Relaxed surfaces of Ta3C2 (P-3m1)

Miller indices refer to the conventional cell with roughly a = 3.1 Å, c = 30.2 Å. A slab's termination, or an adsorbate's site, needn't be the most stable one. Unless it was free, the lattice is the bulk crystal's, which may come from another functional.

A (01-17) slab (32 C and 48 Ta atoms), relaxed in r2SCAN:
80
Lattice="3.1261 0 0 -1.563 35.617 0 0 0 22.399" pbc="T T F"
C 1.563 0.026 7.519
C 0 11.907 7.543
C 1.563 23.873 7.518
Ta 1.563 10.459 7.632
Ta 1.563 34.201 7.63
C 1.563 3.198 7.667
C 0 15.077 7.699
Ta 0 22.369 7.654
Ta 0 1.643 7.783
C 1.563 6.359 7.8
Ta 1.563 13.522 7.811
C 0 18.24 7.82
Ta 0 25.341 7.823
Ta 0 4.746 7.943
C 1.563 30.024 7.921
Ta 0 7.828 8.032
Ta 1.563 16.623 7.975
Ta 1.563 19.693 8.069
Ta 0 31.52 8.122
Ta 0 28.539 8.24
Ta 1.563 -0.002 9.816
Ta 0 11.877 9.846
Ta 1.563 23.736 9.838
C 0 1.506 9.888
C 1.563 13.377 9.911
Ta 1.563 3.047 10.008
C 0 4.655 9.994
Ta 0 14.921 10.036
C 1.563 16.532 10.024
C 0 25.22 9.952
Ta 1.563 26.766 10.012
C 0 7.826 10.144
Ta 1.563 6.267 10.174
Ta 0 18.142 10.206
C 1.563 19.701 10.176
C 0 31.587 10.219
Ta 1.563 9.324 10.294
Ta 0 21.207 10.325
Ta 1.563 30.009 10.271
Ta 1.563 33.097 10.306
Ta 0 1.447 12.074
Ta 1.563 13.329 12.105
Ta 0 25.173 12.093
Ta 0 28.261 12.128
C 1.563 2.953 12.223
Ta 0 4.511 12.193
Ta 1.563 16.386 12.225
C 1.563 26.683 12.18
C 0 14.827 12.255
C 1.563 6.121 12.375
Ta 0 7.732 12.363
C 0 17.998 12.405
Ta 1.563 19.606 12.391
Ta 0 31.505 12.387
C 1.563 33.05 12.447
C 1.563 9.276 12.488
C 0 21.148 12.511
Ta 0 10.776 12.553
Ta 1.563 22.655 12.583
Ta 0 34.534 12.561
Ta 1.563 29.731 14.159
Ta 1.563 2.961 14.33
Ta 1.563 26.75 14.277
Ta 1.563 6.03 14.424
Ta 0 14.825 14.367
Ta 0 17.907 14.456
C 0 28.246 14.478
C 0 4.413 14.579
Ta 1.563 9.131 14.588
C 1.563 16.294 14.599
Ta 0 21.01 14.615
Ta 1.563 32.929 14.576
Ta 0 0.284 14.745
C 0 7.576 14.7
C 1.563 19.455 14.732
Ta 1.563 12.195 14.767
Ta 0 24.069 14.769
C 0 10.747 14.856
C 1.563 22.627 14.88
C 0 34.397 14.881

A (01-17) slab with F added as an adsorbate (64 C, 1 F and 96 Ta atoms), relaxed in r2SCAN with the first 80 atoms held:
161
Lattice="6.2521 0 0 -1.563 35.617 0 0 0 22.399" pbc="T T F"
C 1.563 0.026 6.269
C 4.689 0.026 6.269
C 0 11.907 6.293
C 3.126 11.907 6.293
C 1.563 23.873 6.268
C 4.689 23.873 6.268
C 1.563 3.198 6.417
C 4.689 3.198 6.417
Ta 1.563 10.459 6.382
Ta 4.689 10.459 6.382
C 0 15.077 6.449
C 3.126 15.077 6.449
Ta 0 22.369 6.404
Ta 3.126 22.369 6.404
Ta 1.563 34.201 6.38
Ta 4.689 34.201 6.38
Ta 0 1.643 6.533
Ta 3.126 1.643 6.533
C 1.563 6.359 6.55
C 4.689 6.359 6.55
Ta 1.563 13.522 6.561
Ta 4.689 13.522 6.561
C 0 18.24 6.57
C 3.126 18.24 6.57
Ta 0 25.341 6.573
Ta 3.126 25.341 6.573
Ta 0 4.746 6.693
Ta 3.126 4.746 6.693
Ta 1.563 16.623 6.725
Ta 4.689 16.623 6.725
C 1.563 30.024 6.671
C 4.689 30.024 6.671
Ta 0 7.828 6.782
Ta 3.126 7.828 6.782
Ta 1.563 19.693 6.819
Ta 4.689 19.693 6.819
Ta 0 31.52 6.872
Ta 3.126 31.52 6.872
Ta 0 28.539 6.99
Ta 3.126 28.539 6.99
Ta 1.563 -0.002 8.566
Ta 4.689 -0.002 8.566
C 0 1.506 8.638
C 3.126 1.506 8.638
Ta 0 11.877 8.596
Ta 3.126 11.877 8.596
Ta 1.563 23.736 8.588
Ta 4.689 23.736 8.588
C 0 4.655 8.744
C 3.126 4.655 8.744
C 1.563 13.377 8.661
C 4.689 13.377 8.661
C 0 25.22 8.702
C 3.126 25.22 8.702
Ta 1.563 3.047 8.758
Ta 4.689 3.047 8.758
Ta 0 14.921 8.786
Ta 3.126 14.921 8.786
C 1.563 16.532 8.774
C 4.689 16.532 8.774
Ta 1.563 26.766 8.762
Ta 4.689 26.766 8.762
Ta 1.563 6.267 8.924
Ta 4.689 6.267 8.924
C 0 7.826 8.894
C 3.126 7.826 8.894
C 1.563 19.701 8.926
C 4.689 19.701 8.926
Ta 1.563 9.324 9.044
Ta 4.689 9.324 9.044
Ta 0 18.142 8.956
Ta 3.126 18.142 8.956
Ta 1.563 30.009 9.021
Ta 4.689 30.009 9.021
C 0 31.587 8.969
C 3.126 31.587 8.969
Ta 0 21.207 9.075
Ta 3.126 21.207 9.075
Ta 1.563 33.097 9.056
Ta 4.689 33.097 9.056
Ta 0 1.444 10.828
Ta 3.126 1.452 10.822
Ta 0.002 25.175 10.843
Ta 3.124 25.175 10.843
Ta 0 4.51 10.944
Ta 3.126 4.514 10.944
Ta 1.563 13.325 10.855
Ta 4.689 13.325 10.855
C 1.563 26.684 10.929
C 4.689 26.686 10.928
Ta -0.001 28.27 10.875
Ta 3.125 28.269 10.875
C 1.563 2.954 10.972
C 4.689 2.954 10.972
C 0 14.825 11.006
C 3.126 14.825 11.005
Ta 1.563 16.383 10.976
Ta 4.689 16.383 10.976
C 1.563 6.122 11.126
C 4.69 6.122 11.125
Ta 0 7.733 11.114
Ta 3.126 7.734 11.115
Ta 1.564 19.605 11.14
Ta 4.689 19.605 11.14
C 1.563 9.276 11.238
C 4.689 9.276 11.238
C 0.001 17.996 11.156
C 3.126 17.996 11.156
Ta 0.013 31.492 11.153
Ta 3.111 31.492 11.153
C 1.562 33.05 11.223
C 4.688 33.039 11.183
Ta 0 10.776 11.307
Ta 3.126 10.776 11.306
C 0 21.145 11.26
C 3.126 21.145 11.26
Ta 1.563 22.655 11.335
Ta 4.689 22.654 11.334
Ta 0 34.531 11.307
Ta 3.125 34.531 11.307
Ta 4.689 29.692 12.795
Ta 4.688 26.742 13.026
Ta 1.562 26.772 13.013
Ta 1.566 2.962 13.081
Ta 4.685 2.962 13.081
Ta 0 14.819 13.116
Ta 3.126 14.819 13.116
Ta 1.562 29.772 13.122
Ta 1.565 6.03 13.174
Ta 4.688 6.031 13.174
Ta 0.001 17.906 13.205
Ta 3.127 17.906 13.205
C 0.011 28.256 13.222
C 3.112 28.256 13.222
C 0 4.413 13.324
C 3.126 4.417 13.331
Ta 1.563 9.131 13.34
Ta 4.689 9.132 13.34
C 1.563 16.292 13.347
C 4.689 16.293 13.347
Ta 4.687 32.971 13.281
Ta 0.001 21.01 13.365
Ta 3.125 21.011 13.365
Ta 1.562 32.894 13.37
Ta -0.001 0.308 13.501
Ta 3.125 0.292 13.485
C 0 7.577 13.454
C 3.126 7.578 13.453
Ta 1.563 12.195 13.522
Ta 4.689 12.195 13.521
C 1.564 19.454 13.483
C 4.69 19.454 13.481
Ta 0.001 24.064 13.519
Ta 3.125 24.065 13.519
C 0 10.747 13.609
C 3.126 10.748 13.61
C 1.564 22.626 13.633
C 4.69 22.629 13.633
C 0.009 34.409 13.617
C 3.114 34.409 13.617
F 1.562 31.19 14.641

A (01-17) slab with F added as an adsorbate (64 C, 1 F and 96 Ta atoms), relaxed in r2SCAN with the first 80 atoms held:
161
Lattice="6.2521 0 0 -1.563 35.617 0 0 0 22.399" pbc="T T F"
C 1.563 0.026 6.269
C 4.689 0.026 6.269
C 0 11.907 6.293
C 3.126 11.907 6.293
C 1.563 23.873 6.268
C 4.689 23.873 6.268
C 1.563 3.198 6.417
C 4.689 3.198 6.417
Ta 1.563 10.459 6.382
Ta 4.689 10.459 6.382
C 0 15.077 6.449
C 3.126 15.077 6.449
Ta 0 22.369 6.404
Ta 3.126 22.369 6.404
Ta 1.563 34.201 6.38
Ta 4.689 34.201 6.38
Ta 0 1.643 6.533
Ta 3.126 1.643 6.533
C 1.563 6.359 6.55
C 4.689 6.359 6.55
Ta 1.563 13.522 6.561
Ta 4.689 13.522 6.561
C 0 18.24 6.57
C 3.126 18.24 6.57
Ta 0 25.341 6.573
Ta 3.126 25.341 6.573
Ta 0 4.746 6.693
Ta 3.126 4.746 6.693
Ta 1.563 16.623 6.725
Ta 4.689 16.623 6.725
C 1.563 30.024 6.671
C 4.689 30.024 6.671
Ta 0 7.828 6.782
Ta 3.126 7.828 6.782
Ta 1.563 19.693 6.819
Ta 4.689 19.693 6.819
Ta 0 31.52 6.872
Ta 3.126 31.52 6.872
Ta 0 28.539 6.99
Ta 3.126 28.539 6.99
Ta 1.563 -0.002 8.566
Ta 4.689 -0.002 8.566
C 0 1.506 8.638
C 3.126 1.506 8.638
Ta 0 11.877 8.596
Ta 3.126 11.877 8.596
Ta 1.563 23.736 8.588
Ta 4.689 23.736 8.588
C 0 4.655 8.744
C 3.126 4.655 8.744
C 1.563 13.377 8.661
C 4.689 13.377 8.661
C 0 25.22 8.702
C 3.126 25.22 8.702
Ta 1.563 3.047 8.758
Ta 4.689 3.047 8.758
Ta 0 14.921 8.786
Ta 3.126 14.921 8.786
C 1.563 16.532 8.774
C 4.689 16.532 8.774
Ta 1.563 26.766 8.762
Ta 4.689 26.766 8.762
Ta 1.563 6.267 8.924
Ta 4.689 6.267 8.924
C 0 7.826 8.894
C 3.126 7.826 8.894
C 1.563 19.701 8.926
C 4.689 19.701 8.926
Ta 1.563 9.324 9.044
Ta 4.689 9.324 9.044
Ta 0 18.142 8.956
Ta 3.126 18.142 8.956
Ta 1.563 30.009 9.021
Ta 4.689 30.009 9.021
C 0 31.587 8.969
C 3.126 31.587 8.969
Ta 0 21.207 9.075
Ta 3.126 21.207 9.075
Ta 1.563 33.097 9.056
Ta 4.689 33.097 9.056
Ta 0 1.448 10.824
Ta 3.126 1.448 10.824
Ta 0.005 25.176 10.847
Ta 3.12 25.176 10.847
Ta 0 4.511 10.944
Ta 3.126 4.511 10.943
Ta 1.563 13.322 10.854
Ta 4.689 13.323 10.854
C 1.562 26.698 10.93
C 4.688 26.684 10.923
Ta 0 28.272 10.874
Ta 3.124 28.272 10.874
C 1.563 2.953 10.972
C 4.689 2.953 10.972
C 0 14.822 11.005
C 3.126 14.822 11.005
Ta 1.563 16.379 10.975
Ta 4.689 16.381 10.977
C 1.563 6.121 11.126
C 4.689 6.121 11.126
Ta 0 7.732 11.114
Ta 3.126 7.732 11.114
Ta 1.563 19.599 11.135
Ta 4.689 19.597 11.136
Ta -0.001 31.508 11.137
Ta 3.125 31.508 11.137
C 1.563 9.274 11.238
C 4.689 9.274 11.238
C 0 17.991 11.154
C 3.126 17.991 11.154
C 1.562 33.054 11.198
C 4.688 33.053 11.198
Ta 0 10.774 11.307
Ta 3.126 10.774 11.307
C 0.003 21.144 11.258
C 3.123 21.144 11.258
Ta 1.563 22.66 11.342
Ta 4.689 22.651 11.328
Ta -0.001 34.537 11.31
Ta 3.125 34.537 11.31
Ta 1.562 29.743 12.912
Ta 4.688 29.742 12.906
Ta 1.561 26.797 13.017
Ta 4.687 26.772 13
Ta 1.563 2.962 13.081
Ta 4.689 2.961 13.08
Ta 0 14.816 13.115
Ta 3.126 14.816 13.116
Ta 1.563 6.029 13.175
Ta 4.689 6.029 13.175
Ta 0.001 17.895 13.204
Ta 3.126 17.895 13.204
C 0.001 28.266 13.224
C 3.121 28.266 13.223
C -0.001 4.413 13.328
C 3.126 4.413 13.328
Ta 1.562 9.128 13.341
Ta 4.689 9.128 13.341
C 1.563 16.286 13.348
C 4.689 16.284 13.35
Ta 1.56 32.937 13.327
Ta 4.687 32.935 13.327
Ta -0.008 20.995 13.358
Ta 3.133 20.995 13.358
Ta -0.002 0.288 13.497
Ta 3.124 0.289 13.497
C 0 7.575 13.453
C 3.126 7.575 13.453
Ta 1.563 12.191 13.522
Ta 4.689 12.19 13.52
C 1.563 19.443 13.474
C 4.689 19.44 13.487
Ta -0.035 24.034 13.542
Ta 3.16 24.034 13.542
C -0.001 10.745 13.609
C 3.125 10.745 13.609
C 1.563 22.594 13.611
C 4.689 22.596 13.649
C -0.003 34.404 13.632
C 3.123 34.404 13.632
F 1.563 25.258 14.574

A (01-17) slab with F added as an adsorbate (64 C, 1 F and 96 Ta atoms), relaxed in r2SCAN with the first 80 atoms held:
161
Lattice="6.2521 0 0 -1.563 35.617 0 0 0 22.399" pbc="T T F"
C 1.563 0.026 6.269
C 4.689 0.026 6.269
C 0 11.907 6.293
C 3.126 11.907 6.293
C 1.563 23.873 6.268
C 4.689 23.873 6.268
C 1.563 3.198 6.417
C 4.689 3.198 6.417
Ta 1.563 10.459 6.382
Ta 4.689 10.459 6.382
C 0 15.077 6.449
C 3.126 15.077 6.449
Ta 0 22.369 6.404
Ta 3.126 22.369 6.404
Ta 1.563 34.201 6.38
Ta 4.689 34.201 6.38
Ta 0 1.643 6.533
Ta 3.126 1.643 6.533
C 1.563 6.359 6.55
C 4.689 6.359 6.55
Ta 1.563 13.522 6.561
Ta 4.689 13.522 6.561
C 0 18.24 6.57
C 3.126 18.24 6.57
Ta 0 25.341 6.573
Ta 3.126 25.341 6.573
Ta 0 4.746 6.693
Ta 3.126 4.746 6.693
Ta 1.563 16.623 6.725
Ta 4.689 16.623 6.725
C 1.563 30.024 6.671
C 4.689 30.024 6.671
Ta 0 7.828 6.782
Ta 3.126 7.828 6.782
Ta 1.563 19.693 6.819
Ta 4.689 19.693 6.819
Ta 0 31.52 6.872
Ta 3.126 31.52 6.872
Ta 0 28.539 6.99
Ta 3.126 28.539 6.99
Ta 1.563 -0.002 8.566
Ta 4.689 -0.002 8.566
C 0 1.506 8.638
C 3.126 1.506 8.638
Ta 0 11.877 8.596
Ta 3.126 11.877 8.596
Ta 1.563 23.736 8.588
Ta 4.689 23.736 8.588
C 0 4.655 8.744
C 3.126 4.655 8.744
C 1.563 13.377 8.661
C 4.689 13.377 8.661
C 0 25.22 8.702
C 3.126 25.22 8.702
Ta 1.563 3.047 8.758
Ta 4.689 3.047 8.758
Ta 0 14.921 8.786
Ta 3.126 14.921 8.786
C 1.563 16.532 8.774
C 4.689 16.532 8.774
Ta 1.563 26.766 8.762
Ta 4.689 26.766 8.762
Ta 1.563 6.267 8.924
Ta 4.689 6.267 8.924
C 0 7.826 8.894
C 3.126 7.826 8.894
C 1.563 19.701 8.926
C 4.689 19.701 8.926
Ta 1.563 9.324 9.044
Ta 4.689 9.324 9.044
Ta 0 18.142 8.956
Ta 3.126 18.142 8.956
Ta 1.563 30.009 9.021
Ta 4.689 30.009 9.021
C 0 31.587 8.969
C 3.126 31.587 8.969
Ta 0 21.207 9.075
Ta 3.126 21.207 9.075
Ta 1.563 33.097 9.056
Ta 4.689 33.097 9.056
Ta 0 1.453 10.83
Ta 3.126 1.465 10.82
Ta 0.001 25.151 10.838
Ta 3.126 25.151 10.838
Ta 0 4.519 10.941
Ta 3.126 4.522 10.942
Ta 1.563 13.325 10.854
Ta 4.689 13.325 10.854
C 1.563 26.654 10.92
C 4.689 26.657 10.92
Ta 0.001 28.25 10.85
Ta 3.124 28.25 10.85
C 1.562 2.965 10.972
C 4.691 2.965 10.972
C 0 14.824 11.006
C 3.126 14.824 11.006
Ta 1.563 16.381 10.976
Ta 4.689 16.381 10.976
C 1.563 6.129 11.125
C 4.689 6.129 11.125
Ta 0 7.738 11.114
Ta 3.126 7.739 11.114
Ta 1.564 19.599 11.139
Ta 4.69 19.599 11.14
C 1.563 9.28 11.238
C 4.689 9.28 11.238
C 0 17.992 11.156
C 3.126 17.992 11.156
Ta 0.01 31.541 11.161
Ta 3.114 31.541 11.161
C 1.562 33.071 11.22
C 4.689 33.078 11.194
Ta 0 10.779 11.307
Ta 3.126 10.779 11.306
C 0.001 21.138 11.261
C 3.126 21.137 11.261
Ta 1.563 22.644 11.335
Ta 4.689 22.643 11.335
Ta 0.009 34.551 11.309
Ta 3.115 34.551 11.308
Ta 1.563 29.665 12.819
Ta 4.689 29.668 12.794
Ta 1.562 26.717 13.012
Ta 4.689 26.712 13.011
Ta 1.565 2.979 13.08
Ta 4.686 2.979 13.08
Ta 0.001 14.819 13.117
Ta 3.127 14.819 13.117
Ta 1.566 6.042 13.175
Ta 4.687 6.042 13.175
Ta 0.001 17.902 13.206
Ta 3.127 17.902 13.206
C -0.001 28.215 13.199
C 3.126 28.215 13.199
C 0 4.43 13.317
C 3.126 4.433 13.332
Ta 1.563 9.139 13.341
Ta 4.689 9.139 13.341
C 1.563 16.289 13.347
C 4.689 16.289 13.347
Ta 4.687 33.021 13.293
Ta 0 20.999 13.367
Ta 3.126 21 13.367
Ta 3.125 0.327 13.483
Ta -0.001 0.361 13.515
C 0 7.586 13.454
C 3.126 7.588 13.454
Ta 1.564 12.199 13.523
Ta 4.689 12.199 13.523
C 1.564 19.447 13.483
C 4.69 19.446 13.483
Ta 0 24.051 13.52
Ta 3.127 24.051 13.521
Ta 1.562 32.938 13.49
C 0 10.753 13.61
C 3.126 10.754 13.61
C 1.564 22.614 13.632
C 4.69 22.614 13.633
C -0.007 34.468 13.599
C 3.129 34.468 13.599
F 1.562 32.007 15.148
